Relaxed point defects in KTl3Cr2V2F2Cl10 (P1)

Each is one defect in a periodic cell, named by the atoms that it adds and removes. Nearby atoms may have rearranged, and its site needn't be the most stable one. Unless it was free, the lattice is the bulk crystal's, which may come from another functional.

One V vacancy (Cl40Cr8F8K4Tl12V7, net moment 1 μB), relaxed in r2SCAN:
79
Lattice="1.4356 5.9339 -12.0312 -11.8201 6.9729 0.4865 -11.4966 20.8391 0.235" pbc="T T T"
Cr -10.361 12.954 -11.402
Cr -10.252 19.861 -11.38
Cl -5.498 11.215 -10.623
Tl -8.628 16.072 -10.376
Cl -5.823 14.698 -10.286
F -11.196 21.173 -10.293
Cl -17.19 25.185 -10.282
F -11.43 14.134 -10.249
Cl -2.515 9.305 -9.996
Tl -14.306 19.797 -9.95
Cl -11.356 24.92 -9.962
Tl -14.075 26.929 -9.986
Cl -17.226 28.753 -10.03
Cl -11.268 18.219 -9.888
F -8.922 20.047 -9.943
F -9.156 12.96 -9.825
Cl -14.525 23.226 -9.799
Tl -20.335 30.355 -9.771
V -4.671 9.688 -8.851
V -10.808 13.059 -8.593
V -10.5 20.19 -8.62
V -16.634 23.534 -8.52
Cl -6.963 16.929 -7.848
F -0.553 6.244 -7.747
Cl -6.776 10.008 -7.571
Cl -3.673 11.561 -7.598
Cl -9.622 22.201 -7.515
K -7.06 13.386 -7.43
Cl -10.014 15.014 -7.318
F -12.101 20.252 -7.324
Tl -12.557 23.687 -7.251
Cl -4.114 8.054 -7.079
Cl -15.591 25.301 -7.086
K -18.774 27.146 -7.086
F -9.775 19.152 -6.98
F -10.099 12.079 -6.922
Tl -12.725 17.176 -6.89
Cl -15.821 22.002 -6.756
Cr -5.114 9.844 -5.864
Cr -11.048 13.384 -5.828
Cr -10.857 20.299 -5.792
Cr -16.712 23.835 -5.535
Cl -6.076 11.726 -4.747
Cl -12.219 15.03 -4.701
Cl -12.123 11.716 -4.618
Tl -9.17 16.924 -4.626
Cl -12.109 21.908 -4.585
Cl -9.237 13.49 -4.374
Tl -2.953 6.408 -4.306
Tl -9.365 10.068 -4.276
Cl -17.701 25.651 -4.349
Cl -6.557 8.364 -4.171
Cl -17.912 22.307 -4.111
Tl -15.062 20.327 -3.9
Cl -12.101 18.573 -3.805
Cl -15.208 16.747 -3.716
Cl -20.985 27.265 -3.642
Cl -14.868 23.876 -3.526
V -5.46 10.179 -2.92
V -11.176 20.588 -2.712
V -17.127 24.049 -2.548
Cl -7.517 10.614 -1.628
Cl -19.384 24.203 -1.544
Cl -10.57 8.738 -1.376
K -7.906 13.952 -1.405
K -7.643 6.991 -1.326
Cl -13.178 20.882 -1.279
Tl -1.676 3.45 -1.192
Cl -4.85 4.959 -1.222
Cl -16.177 18.961 -1.174
Cl -4.857 8.619 -1.099
Tl -13.375 17.247 -0.999
Cl -13.521 13.806 -0.786
Cl -16.581 22.436 -0.738
Cl -10.644 15.587 -0.59
Cl -10.528 12.284 -0.486
Cl -22.026 26.267 -0.35
Cr -5.808 10.489 0.047
Cr -17.545 24.275 0.438
